Relaxed surfaces of PoTeBe2 (I-42d)

Miller indices refer to the conventional cell with roughly a = 5.7 Å, c = 11.5 Å. A slab's termination, or an adsorbate's site, needn't be the most stable one. Unless it was free, the lattice is the bulk crystal's, which may come from another functional.

A (110) slab (12 Be, 6 Po and 6 Te atoms), relaxed in r2SCAN:
24
Lattice="7.0535 0 0 -2.3461 6.6519 0 0 0 24.5891" pbc="T T F"
Po 2.382 3.295 6.993
Te 0.006 0.005 7.077
Be 0.236 2.291 7.722
Be 2.652 5.646 7.683
Be -1.27 5.832 9.122
Be 3.467 2.6 9.2
Te 5.806 3.381 9.24
Po 3.449 0.054 9.265
Be -0.034 2.583 11.243
Te 2.294 3.371 11.241
Po 6.995 0.04 11.259
Be 2.259 5.827 11.36
Be 3.432 2.501 13.229
Te 3.467 0.045 13.348
Po 5.822 3.366 13.33
Be -1.207 5.909 13.346
Te 6.979 0.055 15.349
Po 2.276 3.38 15.324
Be 2.294 5.926 15.389
Be -0.097 2.506 15.467
Be 3.825 2.32 16.906
Be -0.938 5.617 16.867
Te -1.167 3.331 17.512
Po 1.209 6.621 17.596

A (102) slab (24 Be, 12 Po and 12 Te atoms), relaxed in r2SCAN:
48
Lattice="5.7623 0 0 0 16.2917 0 0 0 24.5849" pbc="T T F"
Po 0.018 12.197 7.001
Po 0.038 16.285 6.989
Te 0.02 4.095 7.081
Te 0.002 8.152 7.094
Be 4.664 2.08 7.663
Be 4.691 6.113 7.695
Be 4.63 10.14 7.747
Be 4.604 14.253 7.714
Be 1.346 8.204 9.14
Po 2.783 2.029 9.239
Be 1.283 4.08 9.18
Be 1.403 12.208 9.15
Be 1.338 16.229 9.19
Po 2.787 6.118 9.252
Te 2.79 10.185 9.267
Te 2.787 14.243 9.254
Po 5.688 12.216 11.246
Te 5.686 16.284 11.23
Be 4.314 2.029 11.28
Te 5.689 4.069 11.254
Be 4.247 6.059 11.347
Po 5.692 8.147 11.271
Be 4.169 10.183 11.319
Be 4.236 14.299 11.253
Be 1.366 4.115 13.238
Po 2.81 2.027 13.314
Te 2.808 6.105 13.331
Be 1.433 8.145 13.305
Be 1.355 12.167 13.332
Po 2.807 14.249 13.338
Be 1.288 16.283 13.266
Te 2.805 10.182 13.355
Po 5.668 4.056 15.333
Po 5.665 8.145 15.346
Te 5.668 12.223 15.331
Te 5.671 16.281 15.318
Be 4.227 1.97 15.445
Be 4.164 6.094 15.405
Be 4.219 10.237 15.395
Be 4.284 14.257 15.434
Be 1.749 0.034 16.838
Be 1.81 4.061 16.89
Be 1.782 8.094 16.922
Be 1.723 12.213 16.871
Te 2.883 2.022 17.491
Te 2.901 6.079 17.504
Po 2.919 10.181 17.596
Po 2.899 14.269 17.584

A (112) slab (16 Be, 8 Po and 8 Te atoms), relaxed in r2SCAN with the first 12 atoms held:
32
Lattice="7.0535 0 0 0 8.1491 0 0 0 27.6039" pbc="T T F"
Po 2.346 0 11.349
Po 5.873 2.037 11.349
Te 2.346 4.075 11.349
Te 5.873 6.112 11.349
Be 2.374 4.023 13.802
Be 5.901 6.163 13.802
Be 2.315 0.051 13.886
Be 5.841 1.986 13.886
Te 7.046 0 14.675
Te 3.519 2.037 14.675
Po 7.046 4.075 14.675
Po 3.519 6.112 14.675
Be 0.143 0.027 7.931
Be 3.458 2.039 7.928
Po 4.827 4.066 7.945
Po 1.087 5.968 7.922
Be 3.495 6.108 7.896
Te 4.749 0.005 8.025
Te 1.133 2.126 7.99
Be 1.208 2.095 10.456
Be 4.661 4.123 10.509
Be 1.139 6.057 10.506
Be 4.733 8.102 10.542
Be 3.533 2.074 16.944
Be 0.106 8.08 17.176
Be 0.039 4.165 17.259
Be 3.321 6.06 17.268
Te 4.663 4.043 18.078
Po 4.703 0.04 18.178
Po 1.22 2.055 18.212
Te 1.094 6.124 18.17
Be 3.596 2.108 18.986
